Relaxed surfaces of Cd4Hg3Te6I2 (Cm)

Miller indices refer to the conventional cell with roughly a = 15.9 Å, b = 9.2 Å, c = 15.1 Å, beta = 90.0°. A slab's termination, or an adsorbate's site, needn't be the most stable one. Unless it was free, the lattice is the bulk crystal's, which may come from another functional.

A (010) slab (24 Cd, 18 Hg, 12 I and 36 Te atoms), relaxed in r2SCAN with the first 46 atoms held:
90
Lattice="15.0996 0 0 -0.0216 15.8767 0 0 0 28.786" pbc="T T F"
Hg 7.626 11.659 11.646
Te 6.964 1.162 11.787
Te 14.57 1.163 11.846
Hg 11.883 9.363 11.844
Cd 0.108 11.752 11.811
Cd 4.188 9.343 12.005
Te 10.56 11.883 11.986
Te 3.034 3.973 12.113
Te 3.024 11.911 12.076
Cd 4.199 1.405 12.184
Te 10.571 3.945 12.203
Hg 11.894 1.425 12.345
Te 14.559 9.102 12.344
Cd 0.119 3.814 12.378
Te 6.953 9.1 12.403
Hg 7.637 3.721 12.544
Te 3.08 0.034 14.393
Te 10.494 0.071 14.393
Cd 0.183 0.302 14.393
Hg 7.512 0.549 14.393
Cd 4.196 5.172 14.393
Cd 11.77 5.348 14.393
Te 6.957 5.638 14.393
Te 14.541 5.583 14.393
I 3.049 7.949 14.393
I 10.616 7.988 14.393
Cd 3.915 13.23 14.393
I 6.822 13.232 14.393
Hg 10.959 13.2 14.393
I 14.397 13.226 14.393
Hg 7.637 3.721 16.242
Hg 11.894 1.425 16.441
Cd 0.119 3.814 16.408
Te 6.953 9.1 16.383
Te 14.559 9.102 16.442
Cd 4.199 1.405 16.602
Te 10.571 3.945 16.583
Te 3.034 3.973 16.673
Te 3.024 11.911 16.71
Cd 4.188 9.343 16.781
Te 10.56 11.883 16.8
Te 14.57 1.163 16.94
Hg 11.883 9.363 16.942
Te 6.964 1.162 16.999
Cd 0.108 11.752 16.975
Hg 7.626 11.659 17.14
Te 6.978 9.121 7.271
Te 14.662 9.098 7.281
Te 3.193 12.15 7.317
Te 10.587 12.327 7.317
Hg 12.272 10.279 7.58
Cd 4.403 9.801 7.991
Hg 7.975 11.586 8.093
Cd 0.615 11.566 8.157
Te 10.644 8.278 9.49
I 6.964 5.266 9.716
Te 3.037 8.018 9.732
I 3.143 0.066 9.846
Cd 4.117 13.232 9.77
Cd 11.684 13.342 9.772
Te 6.94 13.536 9.778
Te 14.502 13.462 9.758
I 10.697 0.109 9.873
I 14.306 5.282 9.863
Cd 0.049 8.07 9.851
Hg 7.717 8.432 9.853
Cd 4.321 5.68 10.386
Hg 11.228 5.897 10.512
Hg 11.228 5.897 18.274
Cd 4.321 5.68 18.4
I 3.143 0.066 18.94
I 10.697 0.109 18.913
I 14.306 5.282 18.923
Cd 0.049 8.07 18.935
Hg 7.717 8.432 18.933
Cd 4.117 13.232 19.016
Cd 11.684 13.342 19.014
Te 6.94 13.536 19.008
Te 14.502 13.462 19.028
I 6.964 5.266 19.07
Te 3.037 8.018 19.054
Te 10.644 8.278 19.296
Cd 0.615 11.566 20.629
Hg 7.975 11.586 20.693
Cd 4.403 9.801 20.795
Hg 12.272 10.279 21.206
Te 6.978 9.121 21.515
Te 14.662 9.098 21.505
Te 3.193 12.15 21.469
Te 10.587 12.327 21.469

A (110) slab (16 Cd, 12 Hg, 8 I and 24 Te atoms), relaxed in r2SCAN with the first 24 atoms held:
60
Lattice="9.1732 0 0 0.0178 15.0996 0 0 0 30.3114" pbc="T T F"
Hg 0.018 11.905 12.251
Cd 9.118 4.21 12.4
Cd 4.558 3.942 12.519
I 4.56 6.849 12.518
Hg 4.592 10.986 12.534
I 4.574 14.424 12.521
Te 9.17 14.58 12.814
Te 9.133 6.975 12.866
I 9.102 10.637 15.146
Te 4.537 3.051 15.185
I 9.127 3.071 15.166
Te 4.525 10.587 15.276
Cd 4.539 0.135 15.493
Hg 4.545 7.653 15.684
Te 1.958 6.976 16.323
Te 7.138 6.977 16.311
Te 2.015 14.56 16.351
Te 7.116 14.583 16.361
Cd 6.725 4.213 16.533
Cd 2.215 11.789 16.469
Cd 2.358 4.214 16.557
Hg 6.637 11.908 16.663
Hg 6.363 7.526 18.873
Hg 2.692 7.655 18.885
Te 9.092 10.716 6.948
Te 9.147 3.093 6.977
I 4.529 10.615 7.303
Hg 9.143 8.11 7.833
Cd 9.156 0.448 7.969
Te 6.63 6.942 8.382
Te 2.471 6.96 8.404
Cd 6.896 11.727 8.421
Hg 1.984 11.843 8.399
Te 6.643 14.539 8.387
Te 2.548 14.564 8.407
Cd 1.696 4.338 8.739
Cd 7.403 4.318 8.733
Hg 7.303 7.718 10.932
Cd 2.015 0.133 11.037
Cd 7.113 0.091 11.018
Hg 1.81 7.759 10.96
Te 2.236 10.628 11.093
Te 6.944 10.618 11.113
Te 6.858 3.027 11.179
Te 2.236 3.054 11.19
Cd 2.48 0.264 18.962
Cd 6.6 0.317 18.977
Te 2.387 10.677 19.126
Te 2.355 3.177 19.175
Te 6.711 3.212 19.17
Te 6.698 10.608 19.214
Hg 9.121 11.735 19.631
Cd 9.129 4.325 19.787
Hg 4.562 12.307 19.899
I 9.129 7.003 20.539
I 9.137 14.547 20.452
Cd 4.515 4.345 20.741
Te 4.558 14.829 20.807
Te 4.531 7.187 20.858
I 4.553 3.083 23.132
